Relaxed surfaces of VLuMoScC4 (P-6m2)

Miller indices refer to the conventional cell with roughly a = 3.2 Å, c = 19.6 Å. A slab's termination, or an adsorbate's site, needn't be the most stable one. Unless it was free, the lattice is the bulk crystal's, which may come from another functional.

A (0001) slab (8 C, 2 Lu, 2 Mo, 2 Sc and 2 V atoms), relaxed in PBEsol with the first 8 atoms held:
16
Lattice="3.2206 0 0 -1.6103 2.7892 0 0 0 33.178" pbc="T T F"
C 0 1.859 12.239
Mo 0 0 13.424
C 1.61 0.93 14.598
Sc 0 1.859 15.858
C 0 0 17.425
V 1.61 0.93 18.214
C 0 0 19.002
Sc 0 1.859 20.57
C 0 0 7.764
V 0 1.859 8.263
C 0 0 9.265
Lu 1.61 0.93 10.84
C 1.61 0.93 21.823
Mo 0 0 22.978
C 0 1.859 24.21
Lu 1.61 0.93 25.501

A (10-10) slab (32 C, 8 Lu, 8 Mo, 8 Sc and 8 V atoms), relaxed in PBEsol with the first 40 atoms held:
64
Lattice="3.2206 0 0 0 19.6031 0 0 0 31.0452" pbc="T T F"
C 1.61 3.827 12.269
Sc 1.61 7.446 12.269
Sc 1.61 12.157 12.269
C 1.61 15.776 12.269
Lu 0 2.457 13.198
C 0 6.186 13.198
V 0 9.802 13.198
C 0 13.417 13.198
Lu 0 17.146 13.198
C 1.61 0.792 14.128
Mo 1.61 5.012 14.128
C 1.61 9.013 14.128
C 1.61 10.59 14.128
Mo 1.61 14.591 14.128
C 1.61 18.811 14.128
V 0 0 15.058
C 0 3.827 15.058
Sc 0 7.446 15.058
Sc 0 12.157 15.058
C 0 15.776 15.058
Lu 1.61 2.457 15.987
C 1.61 6.186 15.987
V 1.61 9.802 15.987
C 1.61 13.417 15.987
Lu 1.61 17.146 15.987
C 0 0.792 16.917
Mo 0 5.012 16.917
C 0 9.013 16.917
C 0 10.59 16.917
Mo 0 14.591 16.917
C 0 18.811 16.917
V 1.61 0 17.847
C 1.61 3.827 17.847
Sc 1.61 7.446 17.847
Sc 1.61 12.157 17.847
C 1.61 15.776 17.847
Lu 0 2.457 18.777
C 0 6.186 18.777
C 0 13.417 18.777
Lu 0 17.146 18.777
V 0 9.802 7.792
C 1.61 8.965 8.568
C 1.61 10.638 8.568
Sc 0 7.414 9.576
Sc 0 12.19 9.576
V 1.61 9.802 10.422
C 1.61 6.095 10.452
C 1.61 13.508 10.452
C 0 9.002 11.335
C 0 10.601 11.335
Mo 0 5.107 11.555
Mo 0 14.496 11.555
Mo 1.61 4.905 19.501
Mo 1.61 14.698 19.501
C 1.61 0.804 19.74
C 1.61 18.799 19.74
C 0 3.914 20.616
C 0 15.689 20.616
V 0 0 20.665
Lu 1.61 2.501 21.578
Lu 1.61 17.102 21.578
C 0 0.829 22.54
C 0 18.774 22.54
V 1.61 0 23.333

A (10-12) slab (32 C, 8 Lu, 8 Mo, 8 Sc and 8 V atoms), relaxed in PBEsol with the first 24 atoms held:
64
Lattice="3.2206 0 0 0 20.3813 0 0 0 28.2301" pbc="T T F"
C 0 3.914 12.245
V 0 17.837 12.34
Lu 1.61 15.219 12.562
Mo 1.61 2.53 12.818
Mo 0 12.507 12.757
Sc 1.61 9.912 12.985
V 0 7.392 13.235
C 0 1.137 13.388
C 1.61 6.379 13.913
C 0 16.566 13.912
Lu 1.61 19.946 13.907
C 1.61 13.392 13.976
C 0 10.869 14.224
C 1.61 7.896 14.345
C 0 18.09 14.346
Sc 0 4.617 14.378
C 1.61 3.151 14.928
V 1.61 17.073 15.023
Lu 0 14.455 15.245
Mo 1.61 11.744 15.44
Mo 0 1.767 15.501
Sc 0 9.149 15.668
V 1.61 6.628 15.917
C 1.61 0.373 16.071
Sc 1.61 11.475 7.805
V 0 8.877 7.887
C 1.61 7.872 8.515
C 1.61 9.401 8.957
C 0 12.394 8.951
Sc 0 6.072 9.085
C 1.61 4.604 9.597
Sc 0 10.533 10.305
Mo 1.61 13.079 10.309
Mo 0 3.341 10.38
V 1.61 8.107 10.532
C 1.61 1.913 10.626
Lu 0 0.339 11.168
C 0 7.086 11.217
C 0 14.117 11.27
C 1.61 17.477 11.414
C 1.61 11.577 11.548
C 0 8.607 11.647
C 1.61 18.9 11.583
Sc 1.61 5.443 11.758
C 1.61 15.859 16.637
Lu 0 19.106 16.56
C 0 5.584 16.676
C 0 12.68 16.674
C 0 7.005 16.845
C 1.61 10.163 16.918
Sc 1.61 3.859 17.06
C 1.61 17.373 17.087
C 0 2.379 17.642
V 0 16.334 17.777
Mo 1.61 0.946 17.941
Mo 0 11.18 17.917
Lu 1.61 13.818 17.971
C 0 20.054 18.744
C 1.61 11.847 19.29
Lu 1.61 18.461 19.318
C 0 15.004 19.354
C 0 16.533 19.811
V 1.61 15.516 20.439
Lu 0 12.796 20.585

A (10-13) slab (32 C, 8 Lu, 8 Mo, 8 Sc and 8 V atoms), relaxed in PBEsol with the first 29 atoms held:
64
Lattice="3.2206 0 0 1.6103 21.3142 0 0 0 26.9912" pbc="T T F"
C 3.221 2.77 11.331
C 3.221 7.55 11.35
C 1.61 10.515 11.605
Mo 1.61 1.325 11.725
C 3.221 13.049 11.676
C 1.61 16.206 12.012
C 1.61 21.184 12.115
Lu 3.221 19.559 12.433
C 1.61 17.663 12.634
V 3.221 6.095 12.75
Sc 1.61 8.627 12.82
Mo 3.221 11.23 12.921
Lu 1.61 13.944 13.068
V 3.221 16.569 13.178
C 1.61 5.005 13.296
Sc 3.221 3.198 13.536
C 1.61 1.675 13.896
C 1.61 6.455 13.915
C 3.221 9.42 14.17
C 1.61 11.954 14.241
Mo 3.221 0.23 14.29
C 3.221 15.111 14.577
C 3.221 20.089 14.681
Lu 1.61 18.464 14.998
C 3.221 16.568 15.199
V 1.61 5 15.316
Sc 3.221 7.532 15.386
Mo 1.61 10.135 15.486
Lu 3.221 12.849 15.634
V 3.221 8.288 7.65
Sc 1.61 10.875 7.884
C 1.61 7.212 8.142
Sc 3.221 5.342 8.477
C 1.61 3.818 8.795
C 1.61 8.679 8.778
C 3.221 11.703 9.121
Mo 3.221 2.457 9.406
C 1.61 1.006 9.471
C 3.221 17.417 9.641
Lu 1.61 20.688 9.799
C 3.221 18.825 9.949
V 1.61 7.186 10.175
Sc 3.221 9.624 10.245
Mo 1.61 12.171 10.536
Lu 3.221 15.172 10.455
V 1.61 17.707 10.609
C 3.221 6.085 10.719
Sc 1.61 4.359 11.041
V 1.61 15.484 15.757
C 3.221 3.866 15.926
Sc 1.61 2.119 16.099
C 3.221 5.25 16.284
C 3.221 0.588 16.497
C 1.61 8.376 16.605
Mo 3.221 20.454 16.623
C 3.221 10.953 16.903
C 1.61 14.037 17.19
C 1.61 19.086 17.257
Lu 3.221 17.423 17.584
C 1.61 15.51 17.805
Mo 3.221 9.247 17.916
V 3.221 14.433 18.3
Lu 1.61 11.801 18.381
C 1.61 9.59 19.004

A (10-13) slab (64 C, 16 Lu, 16 Mo, 16 Sc and 16 V atoms), relaxed in PBEsol with the first 58 atoms held:
128
Lattice="6.4413 0 0 1.6103 21.3142 0 0 0 26.9912" pbc="T T F"
C 3.221 2.77 11.331
C 6.441 2.77 11.331
C 3.221 7.55 11.35
C 6.441 7.55 11.35
C 1.61 10.515 11.605
C 4.831 10.515 11.605
Mo 1.61 1.325 11.725
Mo 4.831 1.325 11.725
C 3.221 13.049 11.676
C 6.441 13.049 11.676
C 1.61 16.206 12.012
C 4.831 16.206 12.012
C 1.61 21.184 12.115
C 4.831 21.184 12.115
Lu 3.221 19.559 12.433
Lu 6.441 19.559 12.433
C 1.61 17.663 12.634
C 4.831 17.663 12.634
V 3.221 6.095 12.75
V 6.441 6.095 12.75
Sc 1.61 8.627 12.82
Sc 4.831 8.627 12.82
Mo 3.221 11.23 12.921
Mo 6.441 11.23 12.921
Lu 1.61 13.944 13.068
Lu 4.831 13.944 13.068
V 3.221 16.569 13.178
V 6.441 16.569 13.178
C 1.61 5.005 13.296
C 4.831 5.005 13.296
Sc 3.221 3.198 13.536
Sc 6.441 3.198 13.536
C 1.61 1.675 13.896
C 4.831 1.675 13.896
C 1.61 6.455 13.915
C 4.831 6.455 13.915
C 3.221 9.42 14.17
C 6.441 9.42 14.17
C 1.61 11.954 14.241
C 4.831 11.954 14.241
Mo 3.221 0.23 14.29
Mo 6.441 0.23 14.29
C 3.221 15.111 14.577
C 6.441 15.111 14.577
C 3.221 20.089 14.681
C 6.441 20.089 14.681
Lu 1.61 18.464 14.998
Lu 4.831 18.464 14.998
C 3.221 16.568 15.199
C 6.441 16.568 15.199
V 1.61 5 15.316
V 4.831 5 15.316
Sc 3.221 7.532 15.386
Sc 6.441 7.532 15.386
Mo 1.61 10.135 15.486
Mo 4.831 10.135 15.486
Lu 3.221 12.849 15.634
Lu 6.441 12.849 15.634
V 3.221 8.286 7.65
V 6.441 8.287 7.65
Sc 1.61 10.876 7.882
Sc 4.831 10.875 7.881
C 1.61 7.212 8.141
C 4.831 7.211 8.142
Sc 3.221 5.341 8.478
Sc 6.441 5.342 8.477
C 1.61 3.817 8.796
C 4.831 3.818 8.796
C 1.61 8.68 8.777
C 4.831 8.679 8.777
C 3.221 11.704 9.119
C 6.441 11.704 9.12
Mo 3.221 2.456 9.407
Mo 6.441 2.457 9.407
C 1.61 1.006 9.473
C 4.831 1.006 9.471
C 3.221 17.416 9.642
C 6.441 17.416 9.642
Lu 1.61 20.688 9.799
Lu 4.831 20.688 9.799
C 3.221 18.825 9.948
C 6.441 18.825 9.948
V 1.61 7.186 10.173
V 4.831 7.186 10.174
Sc 3.22 9.622 10.243
Sc 6.442 9.622 10.243
Mo 1.61 12.171 10.534
Mo 4.831 12.169 10.531
Lu 3.221 15.171 10.453
Lu 6.441 15.171 10.453
V 1.61 17.706 10.61
V 4.831 17.706 10.609
C 3.22 6.086 10.718
C 6.441 6.086 10.718
Sc 1.61 4.361 11.041
Sc 4.831 4.36 11.04
V 1.61 15.485 15.759
V 4.831 15.479 15.758
C 3.222 3.868 15.935
C 6.44 3.868 15.935
Sc 1.61 2.117 16.1
Sc 4.831 2.116 16.1
C 3.22 5.254 16.283
C 6.442 5.254 16.283
C 3.22 0.586 16.496
C 6.441 0.586 16.497
Mo 3.221 20.45 16.623
Mo 6.441 20.449 16.624
C 1.611 8.305 16.658
C 4.831 8.242 16.923
C 3.222 10.922 16.909
C 6.441 10.922 16.909
C 1.61 14.032 17.183
C 4.831 14.006 17.182
C 1.61 19.08 17.256
C 4.831 19.08 17.256
Lu 3.22 17.416 17.585
Lu 6.442 17.416 17.585
Mo 2.988 9.172 17.849
Mo 6.675 9.172 17.849
C 1.61 15.494 17.809
C 4.831 15.487 17.8
C 4.831 8.521 18.317
Lu 4.831 11.791 18.334
V 3.228 14.415 18.308
V 6.434 14.415 18.308
Lu 1.611 11.858 18.362
C 1.61 9.7 19.133
